Relaxed structures from a DFT study of an O vacancy near the interface of amorphous SiO2 on amorphous InGaZnO4 (model 2)

They can include metastable forms and reference structures, such as a clean host or a free molecule. Learned potentials proposed many of the starting structures, and made any amorphous part.

A reaction's end (Ga20HIn20O149Si35Zn20, charge +1), relaxed in r2SCAN:
245
Lattice="11 0 0 0 11 0 0 0 26.7144" pbc="T T T"
O 4.754 3.122 -0.002
O 6.891 1.414 0.191
In 10.861 8.869 0.188
O 3.474 8.987 0.191
Zn 8.887 0.97 0.265
Zn 10.498 3.248 0.493
O 7.294 3.967 0.567
O 6.779 6.925 0.749
Zn 5.596 0.216 0.818
O 6.582 9.533 0.807
O 9.523 10.312 1.064
O 9.824 7.105 1.219
Ga 2.372 10.415 1.168
Zn 0.477 5.935 1.353
Zn 2.866 7.616 1.494
Zn 2.194 2.513 1.627
O 9.325 2.305 1.73
O 4.073 6.13 1.681
O 4.052 0.032 1.804
O 0.741 4.029 1.815
O 1.221 9.051 1.843
O 1.433 0.805 2.1
H 8.811 5.324 2.387
In 8.007 9.625 2.395
Zn 10.436 0.786 2.544
In 5.846 6.562 2.579
In 7.879 3.44 2.832
O 1.586 6.63 2.837
O 3.182 3.23 3.049
Ga 9.195 6.746 3.046
In 3.067 5.255 3.342
O 7.609 7.749 3.32
O 6.493 2.004 3.444
O 6.51 4.872 3.538
Ga 4.489 10.198 3.47
O 8.845 0.054 3.587
O 3.425 8.714 3.552
Ga 1.103 8.291 3.698
O 6.337 10.204 3.726
In 0.268 3.615 3.853
Zn 4.685 2.426 3.978
Zn 1.868 0.678 4.16
O 0.214 1.641 4.301
O 9.329 4 4.336
O 10.421 7.303 4.268
O 4.535 6.381 4.409
O 3.793 0.603 4.462
Ga 7.25 0.768 4.6
O 0.786 9.965 4.598
O 1.574 4.719 5.139
Zn 10.025 0.105 5.212
Zn 6.886 8.664 5.18
Ga 5.794 5.158 5.269
Ga 3.674 7.817 5.353
O 4.491 3.76 5.489
O 1.768 7.779 5.504
O 8.622 1.41 5.744
O 4.986 9.105 5.859
O 8.358 9.594 6.031
O 6.623 6.808 6.098
Ga 2.777 3.68 6.214
In 0.246 6.397 6.159
O 6.158 0.998 6.263
O 2.46 1.851 6.399
In 9.12 3.344 6.385
O 7.063 4.265 6.363
Ga 1.072 9.531 6.45
In 4.227 0.186 6.517
O 10.998 0.033 6.946
O 9.543 5.423 6.911
O 3.902 6.77 6.965
O 2.682 9.903 7.242
Zn 6.237 2.753 7.301
Ga 7.754 5.877 7.252
Zn 7.912 0.502 7.391
Ga 0.911 1.532 7.433
O 10.955 3.109 7.442
Zn 5.487 7.799 7.437
O 10.878 8.369 7.433
Ga 9.052 8.889 7.555
O 2.788 4.195 7.97
O 8.088 2.382 8.144
O 1.062 6.149 8.211
O 8.24 7.436 8.325
Ga 2.984 6.067 8.363
O 4.424 0.663 8.592
Zn 0.296 4.441 8.832
O 8.38 10.171 8.76
Zn 3.351 2.53 8.868
O 5.403 3.118 8.985
O 7.241 5.266 9
O 5.43 8.802 8.993
O 1.677 1.456 9.108
Ga 0.661 7.865 9.23
In 3.543 9.759 9.164
O 2.581 7.791 9.543
Ga 8.633 2.764 9.836
O 4.24 5.857 9.763
Ga 8.743 6.199 9.786
Ga 5.696 4.712 9.877
O 0.505 9.618 10.028
Zn 9.822 10.595 10.034
O 9.965 1.532 10.172
O 9.527 4.429 10.163
O 10.333 7.119 10.24
In 7.006 8.949 10.304
In 5.304 1.39 10.42
Ga 0.7 1.981 10.541
O 3.699 2.653 10.847
O 1.055 3.834 10.779
O 7.367 2.181 11.092
Ga 3.727 7.111 11.126
O 3.489 10.608 11.057
O 7.885 7.129 11.153
O 6.096 10.657 11.286
O 8.717 9.748 11.508
Ga 2.754 3.93 11.65
O 5.941 4.771 11.709
In 1.576 10.122 11.742
O 5.335 7.911 11.838
Zn 10.569 4.691 11.923
O 0.92 1.113 12.12
O 3.023 5.694 12.208
In 9.665 7.961 12.236
O 2.731 8.274 12.28
In 7.627 0.41 12.44
Zn 6.931 3.415 12.658
O 10.798 6.319 12.845
In 6.703 6.433 12.76
In 4.404 9.674 12.751
Zn 1.478 7.069 13.172
O 0.322 9.072 13.295
O 2.564 3.448 13.417
O 6.19 1.864 13.473
O 8.088 4.755 13.527
O 10.345 3.479 13.596
O 9.004 0.723 13.836
O 8.181 7.59 13.819
O 2.463 10.495 13.798
In 0.947 2.114 13.909
O 5.642 10.494 14.164
In 3.468 5.091 14.257
O 5.283 6.237 14.389
Si 1.157 9.864 14.483
Si 9.18 4.111 14.57
Si 5.628 1.008 14.743
O 0.186 0.081 14.992
O 2.184 6.518 15.081
Si 9.543 10.986 15.135
O 4.165 1.536 15.217
O 8.994 9.494 15.333
O 8.309 3.032 15.415
Si 8.186 8.109 15.353
O 4.042 8.251 15.617
O 1.654 2.478 15.745
Si 5.311 7.244 15.697
O 9.864 5.016 15.752
O 6.618 8.15 15.789
O 1.449 8.927 15.759
O 6.61 1.159 16.037
Si 3.183 2.411 16.136
O 3.895 3.984 16.143
Si 2.538 7.78 16.058
O 9.206 0.792 16.484
Si 8.001 1.862 16.479
O 8.877 7.234 16.504
O 5.101 6.222 16.94
Si 9.41 5.834 17.081
Si 4.664 4.745 17.416
O 2.568 7.531 17.641
O 3.201 1.942 17.672
O 5.932 3.893 17.851
O 8.251 5.069 17.916
O 7.993 2.421 17.991
O 10.573 6.163 18.162
O 0.8 0.735 18.425
Si 7.413 3.825 18.507
O 3.641 4.819 18.64
Si 2.063 1.74 18.794
Si 2.599 7.901 19.216
O 1.415 3.139 19.281
O 9.927 9.734 19.285
O 3.013 9.432 19.512
Si 10.902 0.023 19.587
Si 10.876 6.519 19.719
O 1.155 7.497 19.798
O 2.946 1.063 19.978
O 3.675 7.016 20.017
O 7.372 3.822 20.119
Si 3.804 5.422 20.143
O 9.943 1.104 20.351
O 0.132 5.111 20.506
O 9.714 7.389 20.464
Si 9.325 8.954 20.622
Si 2.602 10.6 20.566
Si 1.269 3.961 20.665
O 5.254 5.179 20.737
O 1.002 10.525 20.688
O 2.661 4.716 21.032
O 7.73 9.008 20.99
Si 6.509 4.408 21.356
Si 9.399 0.562 21.786
O 0.998 2.861 21.827
O 7.776 0.503 21.891
O 9.844 9.955 21.855
O 3.255 10.505 22.018
O 7.383 5.466 22.183
Si 7.271 9.975 22.24
O 5.924 3.224 22.292
O 5.686 9.791 22.388
O 10.028 1.492 22.944
Si 4.454 10.573 23.072
Si 0.458 2.216 23.192
O 9.617 4.954 23.421
O 8.836 7.387 23.377
O 5.009 1.04 23.456
Si 8.263 5.866 23.465
Si 5.373 2.593 23.651
O 7.904 9.734 23.736
O 1.371 1.146 24.025
O 3.971 3.255 24.204
O 0.438 3.4 24.29
O 0.932 5.944 24.344
Si 8.89 8.637 24.403
O 3.898 9.902 24.434
Si 10.77 4.832 24.512
O 6.495 2.857 24.808
O 7.497 5.637 24.842
O 3.161 7.329 24.805
O 10.341 9.043 24.932
Si 2.098 6.284 25.416
O 5.522 8.204 25.449
Si 3.952 8.619 25.406
Si 1.166 1.131 25.645
Si 3.466 3.417 25.725
O 8.141 8.197 25.816
O 2.782 4.867 25.907
O 10.206 4.841 26.076
O 10.698 1.611 26.166
O 2.336 2.275 26.254
O 1.494 10.685 26.26
Si 6.384 2.921 26.429
Si 6.689 8.249 26.526
In 8.36 5.774 26.677
O 1.395 6.987 26.699

A reaction's end (Ga20HIn20O149Si35Zn20, charge +1), relaxed in r2SCAN:
245
Lattice="11 0 0 0 11 0 0 0 26.7144" pbc="T T T"
O 6.922 1.412 0.124
In 8.338 5.795 0.103
Zn 8.916 0.966 0.227
In 10.891 8.873 0.188
O 3.479 8.979 0.196
Zn 10.558 3.254 0.467
O 7.241 3.947 0.582
Zn 5.62 0.211 0.724
O 6.685 6.958 0.825
O 6.608 9.556 0.847
O 9.571 10.329 1.065
O 9.825 7.167 1.235
Ga 2.413 10.408 1.152
Zn 0.418 5.926 1.341
Zn 2.857 7.569 1.474
Zn 2.243 2.485 1.635
O 4.088 0.092 1.749
O 9.376 2.307 1.688
O 4.051 6.052 1.694
O 0.821 4.018 1.82
O 1.293 9.042 1.885
O 1.467 0.785 2.09
In 8.088 9.613 2.415
Zn 10.479 0.78 2.5
In 7.903 3.484 2.679
In 5.636 6.907 2.688
O 1.54 6.636 2.835
Ga 9.175 6.597 3.025
O 3.224 3.168 3.087
In 2.966 5.188 3.273
O 4.07 8.508 3.304
O 7.587 7.786 3.367
Ga 4.629 10.24 3.369
O 6.531 2.134 3.468
O 8.911 0.094 3.576
O 6.589 5.091 3.683
Ga 0.943 8.262 3.678
O 6.438 10.316 3.743
In 0.158 3.646 3.809
Zn 4.705 2.393 4.037
Zn 1.891 0.717 4.144
H 7.427 5.4 4.066
O 0.233 1.677 4.277
O 9.217 4.03 4.312
O 10.369 7.342 4.301
O 3.814 0.522 4.433
O 4.4 6.234 4.456
Ga 7.308 0.849 4.572
O 0.82 9.974 4.575
O 1.52 4.697 5.128
Zn 10.064 0.157 5.19
Zn 6.923 8.709 5.165
Ga 3.728 7.77 5.336
O 1.851 7.813 5.411
Ga 5.606 5.197 5.476
O 4.466 3.682 5.597
O 8.65 1.44 5.756
O 4.987 9.086 5.862
In 0.242 6.419 6.131
O 6.605 6.839 6.101
O 8.351 9.641 6.066
O 6.165 1.023 6.24
Ga 2.701 3.64 6.198
O 2.439 1.806 6.365
In 9.097 3.371 6.411
O 7.005 4.306 6.392
Ga 1.101 9.537 6.419
In 4.256 0.157 6.501
O 10.994 0.009 6.932
O 9.521 5.438 6.85
O 3.998 6.69 6.959
O 2.693 9.901 7.245
Zn 6.223 2.745 7.303
Ga 7.756 5.913 7.252
Zn 7.921 0.497 7.377
Ga 0.901 1.502 7.421
O 10.966 3.095 7.415
O 10.908 8.367 7.396
Zn 5.522 7.842 7.45
Ga 9.081 8.905 7.556
O 2.703 4.176 7.98
O 8.08 2.393 8.154
O 1.099 6.181 8.152
O 8.273 7.448 8.325
Ga 3.012 6.098 8.36
O 4.436 0.663 8.583
Zn 0.651 4.346 8.727
O 8.391 10.174 8.773
Zn 3.373 2.504 8.862
O 5.389 3.126 8.986
O 7.222 5.31 8.989
O 5.428 8.81 9.015
O 1.671 1.47 9.095
Ga 0.666 7.865 9.216
In 3.54 9.771 9.172
O 2.596 7.788 9.523
O 4.221 5.83 9.775
Ga 8.752 6.174 9.805
Ga 8.617 2.765 9.86
Ga 5.707 4.715 9.878
O 0.515 9.62 10.014
Zn 9.825 10.598 10.053
O 9.961 1.534 10.161
O 10.348 7.11 10.228
O 9.398 4.42 10.308
In 7.03 8.953 10.3
In 5.306 1.384 10.436
Ga 0.689 1.988 10.535
O 1.057 3.849 10.732
O 3.686 2.639 10.845
O 7.343 2.146 11.1
Ga 3.733 7.105 11.134
O 3.484 10.619 11.06
O 7.892 7.138 11.154
O 6.087 10.635 11.298
O 8.725 9.753 11.523
Ga 2.751 3.931 11.64
O 5.95 4.766 11.707
In 1.571 10.127 11.743
O 5.332 7.898 11.849
Zn 10.529 4.69 11.922
O 0.916 1.123 12.113
O 3.022 5.692 12.211
In 9.672 7.956 12.236
O 2.724 8.275 12.266
In 7.604 0.39 12.471
Zn 6.946 3.411 12.655
O 10.803 6.315 12.843
In 6.712 6.427 12.763
In 4.406 9.671 12.751
Zn 1.484 7.059 13.166
O 0.318 9.079 13.289
O 2.552 3.446 13.405
O 6.182 1.877 13.489
O 8.08 4.752 13.55
O 10.341 3.48 13.609
O 8.187 7.588 13.822
O 2.459 10.496 13.795
O 8.993 0.727 13.85
In 0.939 2.116 13.912
O 5.649 10.503 14.161
In 3.467 5.078 14.261
O 5.281 6.226 14.389
Si 1.152 9.864 14.481
Si 9.179 4.11 14.587
Si 5.626 1.014 14.756
O 0.182 0.081 14.995
O 2.184 6.512 15.076
Si 9.537 10.987 15.147
O 4.159 1.529 15.231
O 8.99 9.494 15.337
O 8.314 3.032 15.438
Si 8.185 8.107 15.355
O 4.04 8.245 15.611
O 1.653 2.485 15.744
Si 5.309 7.237 15.694
O 9.866 5.02 15.763
O 6.614 8.146 15.782
O 1.447 8.921 15.751
O 6.607 1.163 16.051
Si 3.177 2.409 16.147
Si 2.535 7.775 16.053
O 3.895 3.979 16.152
O 9.2 0.788 16.5
Si 7.998 1.863 16.5
O 8.873 7.236 16.511
O 5.1 6.22 16.941
Si 9.407 5.837 17.091
Si 4.664 4.744 17.425
O 2.562 7.527 17.636
O 3.185 1.941 17.681
O 5.93 3.894 17.868
O 8.248 5.07 17.922
O 7.988 2.422 18.013
O 10.565 6.168 18.175
O 0.782 0.746 18.44
Si 7.412 3.832 18.526
O 3.644 4.823 18.65
Si 2.048 1.746 18.806
Si 2.592 7.906 19.209
O 1.41 3.15 19.29
O 9.911 9.739 19.303
O 3.003 9.44 19.495
Si 10.889 0.027 19.602
Si 10.871 6.526 19.732
O 1.15 7.505 19.797
O 2.932 1.067 19.987
O 3.67 7.026 20.014
O 7.376 3.853 20.139
Si 3.805 5.433 20.152
O 9.934 1.107 20.373
O 0.132 5.121 20.52
O 9.713 7.395 20.484
Si 9.32 8.958 20.644
Si 2.594 10.598 20.562
Si 1.269 3.97 20.677
O 0.995 10.52 20.691
O 5.257 5.205 20.751
O 2.662 4.725 21.04
O 7.728 9.006 21.018
Si 6.49 4.404 21.379
Si 9.394 0.564 21.81
O 0.995 2.869 21.835
O 7.771 0.499 21.922
O 9.842 9.958 21.875
O 3.258 10.488 22.006
O 5.87 3.186 22.248
O 7.333 5.415 22.29
Si 7.27 9.968 22.272
O 5.685 9.779 22.413
O 10.025 1.5 22.962
Si 4.441 10.557 23.076
Si 0.456 2.224 23.202
O 8.781 7.369 23.421
O 4.989 1.023 23.476
O 9.602 4.951 23.463
Si 5.343 2.583 23.629
Si 8.236 5.841 23.551
O 7.9 9.732 23.768
O 1.375 1.141 24.016
O 3.942 3.246 24.182
O 0.443 3.407 24.301
O 0.937 5.948 24.348
Si 8.867 8.62 24.444
O 3.862 9.888 24.429
Si 10.771 4.84 24.539
O 6.475 2.883 24.77
O 3.187 7.303 24.825
O 10.329 9.027 24.939
O 7.52 5.622 24.956
Si 2.104 6.269 25.422
Si 3.957 8.613 25.408
O 5.537 8.255 25.459
Si 1.172 1.107 25.634
Si 3.45 3.394 25.709
O 2.772 4.842 25.907
O 8.129 8.197 25.867
O 10.71 1.601 26.146
O 10.232 4.861 26.108
O 2.337 2.245 26.247
O 1.488 10.658 26.259
Si 6.37 2.911 26.391
Si 6.677 8.258 26.572
O 4.742 3.078 26.685
O 1.406 6.975 26.709

A reaction's end (Ga20HIn20O149Si35Zn20, charge +1), relaxed in r2SCAN:
245
Lattice="11 0 0 0 11 0 0 0 26.7144" pbc="T T T"
O 1.417 7.018 0.006
In 0.026 9.024 0.073
O 3.537 9.112 0.142
Zn 8.957 1.006 0.231
O 7 1.422 0.17
In 8.367 5.841 0.198
Zn 10.549 3.351 0.529
O 7.235 3.95 0.566
O 6.649 7.013 0.74
O 6.852 9.584 0.985
O 9.768 10.442 1.038
Ga 2.554 10.571 1.127
O 9.818 7.552 1.233
Zn 2.849 7.684 1.284
Zn 6.036 0.334 1.418
Zn 0.248 6.158 1.403
Zn 2.223 2.618 1.654
O 3.928 6.224 1.744
O 9.414 2.335 1.764
O 1.479 9.149 1.793
O 4.22 0.025 1.876
O 0.793 4.194 1.882
O 1.573 0.882 2.134
In 8.543 9.121 2.272
Zn 10.51 0.716 2.476
In 7.76 3.332 2.624
In 5.753 6.579 2.588
O 3.286 3.321 3.029
O 1.326 6.776 2.994
O 6.461 1.775 3.209
In 2.854 5.319 3.318
Ga 8.768 5.962 3.336
O 7.566 7.531 3.43
O 6.559 4.877 3.53
Ga 4.511 10.188 3.525
O 8.889 10.761 3.534
Ga 1.57 8.566 3.628
O 3.468 8.688 3.698
In 0.101 3.624 3.793
H 10.972 6.748 3.832
O 6.322 10.077 3.787
Zn 4.694 2.363 3.955
O 0.12 1.651 4.222
O 9.138 4.119 4.227
Zn 1.883 0.839 4.279
O 4.439 6.275 4.445
O 10.174 6.736 4.436
O 3.819 0.584 4.522
Ga 7.287 0.577 4.468
O 0.873 10.001 4.599
Zn 10.028 0.069 5.145
O 1.515 4.66 5.105
Zn 6.9 8.579 5.128
Ga 5.745 5.086 5.269
O 4.528 3.615 5.535
Ga 3.679 7.714 5.488
O 1.746 7.758 5.546
O 8.597 1.387 5.573
O 4.998 9.001 5.956
Ga 2.751 3.6 6.139
O 6.59 6.715 6.109
O 8.314 9.558 6.078
O 6.18 0.929 6.208
O 2.295 1.802 6.247
In 0.259 6.31 6.275
In 9.042 3.275 6.367
O 7.036 4.193 6.358
In 4.303 0.041 6.53
Ga 1.059 9.478 6.46
O 10.944 10.972 6.907
O 9.513 5.314 7.007
O 3.916 6.684 7.052
Zn 7.884 0.399 7.288
Zn 6.17 2.668 7.264
Ga 7.717 5.793 7.271
O 2.659 9.876 7.261
Ga 0.847 1.485 7.408
O 10.874 3.045 7.426
Zn 5.536 7.72 7.498
O 10.863 8.306 7.458
Ga 9.032 8.834 7.584
O 2.787 4.104 7.896
O 8.056 2.269 8.097
O 1.047 6.059 8.273
O 8.194 7.378 8.317
Ga 2.959 5.943 8.397
O 4.404 0.618 8.577
Zn 3.332 2.482 8.85
Zn 0.127 4.393 8.827
O 8.356 10.122 8.774
O 5.395 3.056 8.981
O 7.186 5.22 9.019
O 5.399 8.749 9.035
O 1.647 1.425 9.067
In 3.513 9.712 9.18
Ga 0.646 7.826 9.268
O 2.557 7.746 9.565
Ga 8.588 2.69 9.796
O 4.172 5.756 9.813
Ga 8.692 6.162 9.793
Ga 5.657 4.639 9.899
O 0.482 9.585 10.04
Zn 9.794 10.562 10.04
O 9.951 1.498 10.147
O 9.473 4.375 10.151
O 10.287 7.085 10.233
In 6.986 8.936 10.325
In 5.264 1.346 10.429
Ga 0.686 1.956 10.519
O 3.662 2.635 10.822
O 1.02 3.805 10.776
O 7.34 2.144 11.081
Ga 3.694 7.084 11.141
O 3.471 10.592 11.06
O 7.852 7.105 11.157
O 6.069 10.629 11.312
O 8.694 9.729 11.526
Ga 2.724 3.916 11.638
O 5.915 4.732 11.727
In 1.553 10.107 11.751
Zn 10.541 4.654 11.926
O 5.3 7.878 11.857
O 0.901 1.099 12.105
O 2.973 5.679 12.222
In 9.639 7.937 12.241
O 2.703 8.264 12.291
In 7.602 0.39 12.46
Zn 6.94 3.39 12.657
O 10.774 6.295 12.829
In 6.681 6.404 12.767
In 4.378 9.651 12.774
Zn 1.451 7.043 13.176
O 0.29 9.062 13.297
O 2.572 3.415 13.403
O 6.181 1.854 13.48
O 8.09 4.738 13.519
O 10.343 3.467 13.612
O 8.987 0.74 13.839
O 8.161 7.574 13.82
O 2.43 10.492 13.803
In 0.947 2.095 13.903
O 5.613 10.497 14.18
In 3.453 5.068 14.256
O 5.27 6.212 14.394
Si 1.124 9.853 14.486
Si 9.178 4.109 14.581
Si 5.613 1.013 14.758
O 0.162 0.075 14.998
O 2.159 6.496 15.066
Si 9.516 10.996 15.14
O 4.153 1.553 15.226
Si 8.161 8.114 15.347
O 8.956 9.506 15.315
O 8.303 3.046 15.44
O 4.016 8.237 15.575
O 1.646 2.498 15.736
O 9.858 5.038 15.747
Si 5.293 7.24 15.686
O 6.59 8.158 15.771
O 1.422 8.907 15.752
Si 2.517 7.762 16.036
O 6.595 1.174 16.05
Si 3.171 2.434 16.14
O 3.886 4.005 16.156
O 9.182 0.797 16.494
Si 7.985 1.876 16.504
O 8.855 7.249 16.502
O 5.096 6.24 16.945
Si 9.406 5.855 17.08
Si 4.666 4.763 17.43
O 2.569 7.503 17.613
O 3.185 1.99 17.678
O 5.939 3.913 17.854
O 8.26 5.08 17.919
O 7.981 2.436 18.019
O 10.569 6.202 18.153
O 0.768 0.823 18.408
Si 7.413 3.852 18.529
O 3.672 4.846 18.675
Si 2.038 1.808 18.795
Si 2.601 7.934 19.174
O 1.418 3.214 19.293
O 9.886 9.813 19.259
O 3.007 9.479 19.404
Si 10.882 0.085 19.564
Si 10.875 6.579 19.708
O 1.157 7.554 19.766
O 2.918 1.109 19.965
O 3.68 7.075 20
O 7.371 3.901 20.142
Si 3.826 5.485 20.166
O 9.961 1.175 20.36
O 9.719 7.461 20.444
O 0.137 5.184 20.511
Si 2.592 10.62 20.489
Si 9.321 9.024 20.607
O 0.995 10.527 20.618
Si 1.277 4.038 20.679
O 5.274 5.276 20.786
O 2.67 4.788 21.048
O 7.734 9.068 20.989
Si 6.504 4.451 21.399
Si 9.409 0.626 21.791
O 0.996 2.946 21.843
O 9.855 10.02 21.836
O 7.784 0.564 21.886
O 3.265 10.478 21.92
O 5.872 3.227 22.249
Si 7.285 10.033 22.244
O 7.362 5.423 22.337
O 5.703 9.832 22.379
O 10.033 1.56 22.951
Si 4.429 10.587 23.005
Si 0.454 2.299 23.206
O 4.929 1.066 23.404
O 8.757 7.432 23.408
O 9.66 5.053 23.488
Si 5.342 2.6 23.617
Si 8.264 5.893 23.589
O 7.928 9.809 23.732
O 1.378 1.222 24.023
O 3.97 3.3 24.198
O 0.446 3.471 24.318
O 3.813 9.896 24.323
O 1.017 5.994 24.366
Si 8.887 8.693 24.415
Si 10.816 4.921 24.572
O 6.49 2.827 24.76
O 3.292 7.329 24.904
O 10.369 9.103 24.851
O 7.595 5.661 25.014
Si 4.026 8.712 25.376
Si 2.171 6.307 25.452
O 5.623 8.482 25.458
Si 1.189 1.22 25.642
Si 3.498 3.441 25.729
O 8.174 8.296 25.848
O 2.843 4.896 25.956
O 10.735 1.712 26.181
O 10.294 4.965 26.151
O 2.349 2.335 26.266
O 1.539 10.774 26.264
Si 6.398 2.876 26.381
Si 6.744 8.395 26.589
O 4.78 3.086 26.693

A reaction's end (Ga20HIn20O149Si35Zn20, charge +1), relaxed in r2SCAN:
245
Lattice="11 0 0 0 11 0 0 0 26.7144" pbc="T T T"
O 4.805 3.137 0.009
In 8.394 5.912 0.041
O 1.384 7.01 0.019
In 0.037 8.989 0.056
O 7.012 1.466 0.237
O 3.505 9.064 0.18
Zn 8.972 1.002 0.255
Zn 10.559 3.359 0.526
O 7.286 4.009 0.575
O 6.726 7.004 0.745
O 6.871 9.578 0.953
O 9.77 10.412 1.024
O 9.781 7.487 1.145
Ga 2.524 10.535 1.144
Zn 2.818 7.623 1.345
Zn 6.005 0.297 1.363
Zn 2.201 2.607 1.642
Zn 0.233 6.213 1.553
O 4.019 6.194 1.717
O 9.425 2.34 1.768
O 1.409 9.148 1.81
O 4.201 0.024 1.857
O 0.746 4.215 1.885
O 1.553 0.875 2.131
H 8.896 5.436 2.15
In 8.568 9.105 2.267
Zn 10.509 0.707 2.491
In 7.809 3.352 2.636
In 5.788 6.639 2.591
O 1.496 6.77 2.926
O 3.3 3.309 2.978
O 6.47 1.865 3.246
In 2.933 5.301 3.316
O 7.535 7.61 3.438
Ga 4.491 10.196 3.516
O 8.891 10.768 3.519
O 6.783 5.032 3.614
Ga 1.511 8.509 3.655
O 3.447 8.702 3.687
O 6.307 10.14 3.749
In 0.145 3.646 3.824
Ga 8.633 5.99 3.791
Zn 4.679 2.357 3.95
O 0.128 1.664 4.235
Zn 1.865 0.813 4.265
O 9.17 4.086 4.28
O 4.5 6.305 4.425
O 3.801 0.596 4.502
Ga 7.277 0.617 4.454
O 10.027 6.825 4.568
O 0.849 9.994 4.595
O 1.563 4.662 5.084
Zn 6.891 8.649 5.123
Zn 10.018 0.062 5.15
Ga 5.757 5.129 5.311
O 4.527 3.668 5.47
Ga 3.686 7.739 5.468
O 1.76 7.772 5.54
O 8.589 1.381 5.57
O 5.009 9.025 5.936
Ga 2.768 3.612 6.139
O 6.641 6.727 6.115
O 8.296 9.598 6.095
O 6.16 0.954 6.202
In 0.208 6.351 6.184
O 2.35 1.801 6.27
In 9.045 3.248 6.384
O 7.035 4.198 6.376
In 4.273 0.085 6.525
Ga 1.056 9.485 6.457
O 10.957 10.987 6.902
O 3.947 6.683 7.019
O 9.522 5.263 7.122
O 2.664 9.878 7.249
Zn 7.862 0.387 7.285
Zn 6.185 2.664 7.286
Ga 7.726 5.786 7.312
Ga 0.877 1.484 7.408
O 10.904 3.036 7.372
Zn 5.55 7.738 7.481
O 10.854 8.329 7.453
Ga 9.028 8.838 7.581
O 2.835 4.121 7.884
O 8.06 2.256 8.103
O 1.046 6.077 8.191
O 8.195 7.386 8.332
Ga 2.955 5.964 8.366
O 4.406 0.619 8.579
Zn 10.996 4.474 8.703
O 8.352 10.121 8.781
Zn 3.331 2.505 8.862
O 5.402 3.053 8.99
O 7.171 5.233 9.046
O 5.403 8.748 9.028
O 1.656 1.437 9.074
Ga 0.642 7.819 9.24
In 3.518 9.71 9.169
O 2.554 7.741 9.533
Ga 8.584 2.682 9.807
O 4.161 5.762 9.799
Ga 8.692 6.162 9.809
Ga 5.637 4.639 9.912
O 0.48 9.575 10.034
Zn 9.8 10.565 10.036
O 9.957 1.499 10.136
O 9.47 4.37 10.143
O 10.304 7.06 10.227
In 6.995 8.935 10.315
In 5.254 1.338 10.435
Ga 0.683 1.985 10.514
O 3.678 2.653 10.83
O 1.026 3.814 10.803
O 3.475 10.597 11.049
O 7.338 2.139 11.088
Ga 3.692 7.078 11.129
O 7.862 7.112 11.168
O 6.07 10.62 11.308
O 8.701 9.729 11.525
Ga 2.72 3.917 11.652
O 5.905 4.736 11.736
In 1.552 10.116 11.737
O 5.299 7.872 11.849
Zn 10.565 4.667 11.913
O 0.901 1.105 12.095
O 2.976 5.684 12.228
In 9.645 7.941 12.245
O 2.699 8.266 12.264
In 7.598 0.382 12.46
Zn 6.93 3.389 12.661
O 10.774 6.3 12.836
In 6.68 6.407 12.771
In 4.379 9.646 12.759
Zn 1.457 7.05 13.171
O 0.299 9.059 13.293
O 2.581 3.416 13.419
O 6.17 1.847 13.475
O 8.081 4.738 13.519
O 10.339 3.469 13.603
O 8.984 0.729 13.837
O 8.159 7.577 13.824
O 2.439 10.487 13.789
In 0.943 2.101 13.894
O 5.615 10.485 14.17
In 3.455 5.077 14.26
O 5.271 6.221 14.4
Si 1.133 9.854 14.478
Si 9.174 4.106 14.573
Si 5.61 0.999 14.752
O 0.167 0.075 14.985
O 2.164 6.508 15.074
Si 9.523 10.988 15.135
O 4.152 1.534 15.231
O 8.968 9.497 15.322
O 8.299 3.037 15.427
Si 8.163 8.11 15.352
O 4.022 8.244 15.593
O 1.64 2.479 15.734
O 9.853 5.027 15.746
Si 5.294 7.243 15.696
O 6.595 8.156 15.786
O 1.429 8.919 15.753
O 6.6 1.156 16.039
Si 2.52 7.773 16.046
Si 3.167 2.421 16.136
O 3.882 3.993 16.149
O 9.191 0.793 16.487
Si 7.987 1.864 16.488
O 8.856 7.24 16.506
O 5.086 6.233 16.948
Si 9.403 5.843 17.079
Si 4.657 4.752 17.423
O 2.563 7.524 17.627
O 3.181 1.979 17.676
O 5.931 3.904 17.845
O 8.256 5.068 17.919
O 7.977 2.423 18.002
O 10.567 6.189 18.152
O 0.772 0.794 18.412
Si 7.407 3.835 18.514
O 3.653 4.829 18.661
Si 2.037 1.788 18.794
Si 2.597 7.925 19.196
O 1.401 3.189 19.29
O 9.89 9.796 19.264
O 3.012 9.462 19.462
Si 10.883 0.069 19.571
Si 10.867 6.564 19.708
O 1.15 7.537 19.78
O 2.918 1.098 19.969
O 3.675 7.048 20.005
O 7.36 3.857 20.126
Si 3.809 5.456 20.156
O 9.955 1.159 20.36
O 9.705 7.444 20.44
O 0.122 5.165 20.508
Si 2.589 10.621 20.524
Si 9.309 9.007 20.605
O 0.99 10.528 20.641
Si 1.259 4.015 20.673
O 5.253 5.221 20.771
O 2.653 4.765 21.041
O 7.719 9.062 20.979
Si 6.506 4.431 21.377
Si 9.402 0.609 21.789
O 0.982 2.926 21.841
O 9.84 10 21.839
O 7.777 0.557 21.88
O 3.247 10.517 21.969
O 7.382 5.458 22.24
Si 7.266 10.03 22.231
O 5.919 3.232 22.29
O 5.683 9.84 22.374
O 10.032 1.53 22.957
Si 4.428 10.598 23.04
Si 0.449 2.28 23.207
O 4.956 1.069 23.446
O 9.654 5.044 23.442
O 8.791 7.437 23.363
Si 8.267 5.902 23.507
Si 5.376 2.604 23.654
O 7.905 9.797 23.721
O 1.386 1.22 24.031
O 4.004 3.312 24.225
O 0.424 3.457 24.314
O 0.988 5.982 24.377
Si 8.891 8.693 24.379
O 3.831 9.899 24.365
Si 10.789 4.904 24.548
O 6.52 2.827 24.802
O 10.36 9.114 24.842
O 7.549 5.661 24.908
O 3.248 7.332 24.902
Si 3.998 8.692 25.407
Si 2.137 6.304 25.468
O 5.592 8.433 25.489
Si 1.207 1.216 25.651
Si 3.518 3.458 25.752
O 8.162 8.253 25.796
O 2.826 4.899 25.966
O 10.224 4.934 26.111
O 10.757 1.71 26.201
O 2.373 2.334 26.271
O 1.552 10.765 26.26
Si 6.424 2.918 26.421
Si 6.751 8.379 26.576
